Relaxed structures from a DFT study of Cl substituting for Si at the coincidence interface of tetragonal MoSi2(110) with Ta-terminated WC-type TaN(0001)

They can include metastable forms and reference structures, such as a clean host or a free molecule. Learned potentials proposed many of the starting structures, and made any amorphous part.

A periodic cell (ClMo24N27Si47Ta36), relaxed in r2SCAN with the first 30 atoms held:
135
Lattice="9.0347 0 0 4.4959 7.8367 0 -0.1181 0.2051 24.6637" pbc="T T T"
Si 6.396 1.415 0.064
Si 6.456 6.654 0.063
N 3.025 5.264 20.648
N 9.002 5.301 20.585
N 1.533 2.676 20.651
N 4.552 2.669 20.668
N 7.564 2.652 20.658
N 6.036 5.262 20.691
N 4.522 7.891 20.704
N 7.547 7.896 20.689
N 10.575 7.888 20.663
Ta 10.449 4.485 22.004
Ta 9.118 1.787 22.111
Ta 3.07 1.867 22.112
Ta 4.491 4.326 22.139
Ta 7.537 4.374 22.051
Ta 9.072 7.039 22.062
Ta 12.073 6.965 22.113
Ta 6.097 1.79 22.206
Ta 6.049 6.993 22.217
Si 8.618 5.545 24.273
Si 1.763 1.58 24.407
Si 4.114 2.877 24.397
Si 8.509 3.006 24.384
Si 4.082 5.661 24.409
Si 10.723 6.897 24.375
Mo 4.014 0.326 24.519
Mo 8.524 0.362 24.508
Mo 10.94 4.186 24.495
Mo 6.291 4.3 24.497
Si 9.833 3.408 2.025
Si 3.034 4.703 2.049
Si 0.773 0.796 2.069
Si 5.269 0.775 2.139
Mo 3.042 2.089 2.086
Mo 7.565 2.115 2.088
Si 5.292 3.413 2.059
Si 7.553 4.711 2.056
Mo 5.273 6.018 2.102
Mo 9.815 6.007 2.06
Si 7.566 7.335 2.14
Si 12.058 7.325 2.074
Mo 8.697 0.152 4.347
Si 1.932 1.469 4.338
Si 4.15 2.751 4.339
Mo 6.42 4.061 4.33
Mo 10.944 4.066 4.34
Si 8.702 5.375 4.311
Si 10.921 6.663 4.34
Mo 4.178 0.144 4.36
Si 6.449 1.463 4.352
Si 8.688 2.755 4.351
Si 4.166 5.375 4.353
Si 6.401 6.671 4.359
Si 7.519 4.7 6.491
Si 0.791 0.803 6.591
Si 5.29 0.798 6.627
Mo 3.047 2.112 6.613
Mo 7.566 2.113 6.615
Si 5.306 3.419 6.612
Si 9.837 3.421 6.619
Si 3.027 4.71 6.609
Mo 5.301 6.027 6.616
Mo 9.822 6.039 6.566
Si 7.563 7.347 6.636
Si 12.083 7.344 6.582
Si 10.977 6.709 8.793
Mo 8.699 0.143 8.864
Mo 4.169 0.217 8.912
Si 1.939 1.486 8.937
Si 6.415 1.48 8.885
Si 8.704 2.64 8.89
Si 4.175 2.779 8.91
Mo 6.445 4.071 8.876
Mo 10.948 4.072 8.873
Si 4.184 5.348 8.885
Cl 8.654 5.343 8.903
Si 6.344 6.762 8.895
Si 12.019 7.323 10.903
Si 7.506 4.718 11.029
Mo 9.761 5.984 11.047
Mo 7.548 2.057 11.121
Mo 3.035 2.263 11.13
Mo 5.313 5.997 11.12
Si 5.372 3.383 11.207
Si 9.738 3.411 11.231
Si 3.002 4.831 11.242
Si 0.804 0.723 11.269
Si 5.281 0.708 11.271
Si 7.552 7.411 11.373
Ta 12.071 7.048 13.421
Ta 6.002 1.825 13.523
Ta 9.073 1.85 13.525
Ta 4.432 4.4 13.493
Ta 7.505 4.409 13.476
Ta 10.625 4.399 13.507
Ta 3.045 1.647 13.615
Ta 5.99 7.015 13.58
Ta 9.077 7.013 13.553
N 7.545 2.643 14.942
N 9.051 5.271 14.946
N 1.539 2.656 14.977
N 4.517 2.662 14.982
N 3.03 5.282 14.961
N 6.013 5.277 14.951
N 7.532 7.826 15.037
N 4.514 7.899 14.972
N 10.554 7.904 14.963
Ta 3.031 1.781 16.412
Ta 6.042 1.791 16.387
Ta 9.058 1.791 16.384
Ta 4.53 4.399 16.378
Ta 7.541 4.398 16.363
Ta 10.553 4.401 16.365
Ta 6.026 7.006 16.411
Ta 9.044 7.006 16.393
Ta 12.054 7.021 16.367
N 1.524 2.66 17.815
N 4.544 2.66 17.829
N 7.546 2.658 17.812
N 3.027 5.279 17.802
N 6.032 5.272 17.819
N 9.042 5.269 17.794
N 4.521 7.883 17.824
N 7.528 7.881 17.835
N 10.555 7.89 17.815
Ta 9.063 1.79 19.249
Ta 7.537 4.405 19.223
Ta 10.55 4.407 19.215
Ta 9.039 7.022 19.233
Ta 12.059 7.013 19.246
Ta 3.036 1.791 19.263
Ta 6.055 1.789 19.265
Ta 4.533 4.405 19.256
Ta 6.031 7.016 19.282

A slab (ClMo24N27Si47Ta36), relaxed in r2SCAN with the first 30 atoms held:
135
Lattice="9.0347 0 0 4.4959 7.8367 0 0 0 35.28" pbc="T T F"
N 6.079 0.051 13.647
N 7.564 2.652 13.641
N 10.568 2.676 13.634
N 3.025 5.264 13.631
N 9.002 5.301 13.569
N 3.051 0.059 13.673
N 9.061 0.054 13.688
N 4.552 2.669 13.652
N 6.036 5.262 13.674
Ta 7.537 4.374 15.035
Ta 10.449 4.485 14.988
Ta 9.072 7.039 15.046
Ta 9.118 1.787 15.095
Ta 3.07 1.867 15.096
Ta 4.491 4.326 15.123
Ta 12.073 6.965 15.097
Ta 6.097 1.79 15.19
Ta 6.049 6.993 15.201
Si 8.618 5.545 17.257
Si 1.763 1.58 17.391
Si 4.114 2.877 17.381
Si 8.509 3.006 17.367
Si 4.082 5.661 17.393
Si 10.723 6.897 17.359
Mo 4.014 0.326 17.503
Mo 8.524 0.362 17.492
Mo 10.94 4.186 17.479
Mo 6.291 4.3 17.481
Si 6.278 1.62 17.712
Si 6.337 6.859 17.71
Cl 3.043 0.057 4.73
Ta 6.078 1.812 6.516
Ta 9.031 1.811 6.515
Ta 3.037 1.874 6.495
Ta 4.536 4.408 6.518
Ta 7.546 4.372 6.512
Ta 10.561 4.408 6.512
Ta 5.967 6.981 6.497
Ta 9.115 6.981 6.491
Ta 12.059 7.019 6.517
N 3.04 0.054 7.921
N 9.06 0.049 7.973
N 6.061 0.05 7.97
N 4.54 2.673 7.973
N 7.552 2.664 7.977
N 10.564 2.671 7.968
N 3.03 5.279 7.978
N 6.03 5.276 7.972
N 9.056 5.275 7.964
Ta 9.043 7.022 9.345
Ta 3.037 1.792 9.353
Ta 6.045 1.792 9.367
Ta 9.064 1.791 9.364
Ta 4.533 4.408 9.372
Ta 7.545 4.412 9.356
Ta 10.561 4.408 9.358
Ta 6.035 7.021 9.36
Ta 12.058 7.017 9.37
N 0.037 0.05 10.81
N 3.035 0.053 10.796
N 6.054 0.059 10.802
N 1.531 2.659 10.796
N 4.544 2.66 10.811
N 7.548 2.659 10.8
N 3.031 5.278 10.801
N 6.035 5.286 10.806
N 9.045 5.282 10.782
Ta 3.037 1.792 12.236
Ta 6.055 1.791 12.249
Ta 9.066 1.792 12.232
Ta 4.536 4.407 12.242
Ta 7.538 4.409 12.209
Ta 10.551 4.409 12.201
Ta 9.039 7.026 12.21
Ta 12.061 7.015 12.234
Ta 6.034 7.02 12.257
Si 0.653 0.996 19.724
Mo 2.922 2.288 19.721
Mo 7.447 2.316 19.729
Si 5.175 3.614 19.727
Si 9.711 3.608 19.682
Si 2.914 4.904 19.705
Si 7.436 4.913 19.718
Mo 5.152 6.217 19.743
Mo 9.691 6.207 19.696
Si 11.934 7.523 19.732
Si 5.152 0.976 19.791
Si 7.442 7.531 19.794
Mo 4.054 0.334 21.994
Mo 8.567 0.34 21.984
Si 1.8 1.657 21.994
Si 6.322 1.655 22.011
Si 4.031 2.947 21.994
Si 8.563 2.952 22.006
Mo 6.303 4.261 21.982
Mo 10.819 4.26 21.973
Si 4.043 5.567 22.017
Si 8.572 5.565 21.997
Si 6.278 6.862 22.014
Si 10.799 6.856 21.992
Mo 2.913 2.304 24.237
Mo 7.441 2.302 24.232
Mo 9.687 6.209 24.239
Si 0.661 0.991 24.271
Si 5.167 0.984 24.286
Si 5.18 3.609 24.259
Si 9.704 3.612 24.262
Si 2.901 4.905 24.268
Si 7.426 4.91 24.271
Mo 5.17 6.219 24.255
Si 7.428 7.527 24.269
Si 11.945 7.526 24.259
Mo 8.564 0.342 26.483
Mo 4.079 0.355 26.454
Si 6.314 1.649 26.516
Si 8.56 2.95 26.52
Mo 6.3 4.25 26.483
Mo 10.82 4.258 26.496
Si 1.821 1.622 26.576
Si 4.025 2.941 26.55
Si 4.064 5.579 26.552
Si 8.551 5.601 26.577
Si 6.299 6.873 26.591
Si 10.791 6.856 26.55
Mo 7.417 2.288 28.643
Si 5.158 0.979 28.72
Mo 2.895 2.31 28.719
Si 5.209 3.597 28.75
Si 2.897 4.903 28.736
Mo 5.176 6.222 28.71
Mo 9.682 6.191 28.72
Si 11.949 7.558 28.75
Si 0.605 1.008 28.784
Si 9.665 3.59 28.753
Si 7.413 4.853 28.784

A slab (ClMo24N27Si47Ta36), relaxed in r2SCAN with the first 30 atoms held:
135
Lattice="9.0347 0 0 4.4959 7.8367 0 0 0 35.28" pbc="T T F"
N 6.079 0.051 13.647
N 7.564 2.652 13.641
N 10.568 2.676 13.634
N 3.025 5.264 13.631
N 9.002 5.301 13.569
N 3.051 0.059 13.673
N 9.061 0.054 13.688
N 4.552 2.669 13.652
N 6.036 5.262 13.674
Ta 7.537 4.374 15.035
Ta 10.449 4.485 14.988
Ta 9.072 7.039 15.046
Ta 9.118 1.787 15.095
Ta 3.07 1.867 15.096
Ta 4.491 4.326 15.123
Ta 12.073 6.965 15.097
Ta 6.097 1.79 15.19
Ta 6.049 6.993 15.201
Si 8.618 5.545 17.257
Si 1.763 1.58 17.391
Si 4.114 2.877 17.381
Si 8.509 3.006 17.367
Si 4.082 5.661 17.393
Si 10.723 6.897 17.359
Mo 4.014 0.326 17.503
Mo 8.524 0.362 17.492
Mo 10.94 4.186 17.479
Mo 6.291 4.3 17.481
Si 6.278 1.62 17.712
Si 6.337 6.859 17.71
Ta 3.038 1.795 6.507
Ta 6.049 1.796 6.507
Ta 9.061 1.794 6.506
Ta 4.537 4.408 6.507
Ta 7.546 4.407 6.503
Ta 10.56 4.407 6.5
Ta 6.034 7.02 6.509
Ta 9.046 7.021 6.503
Ta 12.059 7.02 6.506
N 0.031 0.053 7.975
N 3.039 0.054 7.974
N 6.054 0.055 7.971
N 1.529 2.663 7.97
N 4.541 2.665 7.975
N 7.551 2.664 7.971
N 3.03 5.279 7.97
N 6.037 5.28 7.973
N 9.05 5.279 7.965
Ta 10.559 4.407 9.349
Ta 3.037 1.794 9.363
Ta 6.049 1.794 9.364
Ta 9.06 1.793 9.361
Ta 4.536 4.407 9.363
Ta 7.545 4.407 9.353
Ta 6.033 7.02 9.369
Ta 9.045 7.021 9.354
Ta 12.058 7.02 9.361
N 0.035 0.051 10.81
N 3.034 0.054 10.807
N 6.056 0.059 10.802
N 1.53 2.661 10.796
N 4.545 2.662 10.811
N 7.548 2.659 10.801
N 3.031 5.278 10.796
N 6.034 5.284 10.806
N 9.046 5.28 10.782
Ta 3.037 1.793 12.238
Ta 6.055 1.791 12.248
Ta 9.066 1.792 12.231
Ta 4.535 4.407 12.24
Ta 7.538 4.409 12.208
Ta 10.551 4.409 12.199
Ta 9.039 7.026 12.212
Ta 12.061 7.015 12.232
Ta 6.034 7.02 12.259
Si 0.654 0.996 19.724
Mo 2.923 2.289 19.722
Mo 7.448 2.316 19.729
Si 5.176 3.614 19.727
Si 9.712 3.608 19.681
Si 2.915 4.904 19.704
Si 7.436 4.913 19.718
Mo 5.153 6.217 19.743
Mo 9.692 6.206 19.697
Si 11.934 7.523 19.732
Si 5.152 0.976 19.791
Si 7.443 7.531 19.794
Mo 4.055 0.334 21.994
Mo 8.568 0.342 21.985
Si 1.801 1.656 21.993
Si 6.322 1.655 22.009
Si 4.033 2.948 21.994
Si 8.565 2.953 22.002
Mo 6.305 4.261 21.983
Mo 10.821 4.26 21.974
Si 4.045 5.568 22.017
Si 8.573 5.565 21.998
Si 6.28 6.863 22.015
Si 10.8 6.856 21.992
Mo 2.919 2.299 24.237
Mo 7.441 2.302 24.232
Mo 9.685 6.216 24.241
Si 0.665 0.991 24.269
Si 5.165 0.983 24.284
Si 5.181 3.611 24.259
Si 9.706 3.612 24.257
Si 2.901 4.904 24.265
Si 7.428 4.913 24.273
Mo 5.172 6.22 24.254
Si 7.43 7.527 24.276
Si 11.947 7.525 24.258
Mo 8.566 0.344 26.48
Mo 4.084 0.353 26.478
Si 6.331 1.654 26.478
Si 8.559 2.95 26.518
Mo 6.302 4.25 26.487
Mo 10.819 4.254 26.478
Si 4.067 5.58 26.536
Si 1.819 1.628 26.586
Si 4.024 2.955 26.553
Si 8.558 5.594 26.593
Si 10.801 6.842 26.557
Si 6.31 6.881 26.601
Mo 7.414 2.284 28.64
Si 5.172 1.031 28.655
Mo 2.881 2.37 28.722
Si 9.651 3.599 28.723
Si 2.901 4.92 28.711
Mo 5.168 6.224 28.695
Si 11.981 7.553 28.734
Si 0.619 0.997 28.79
Si 5.204 3.632 28.769
Si 7.391 4.867 28.8
Mo 9.708 6.184 28.751
Cl 4.434 0.025 30.597
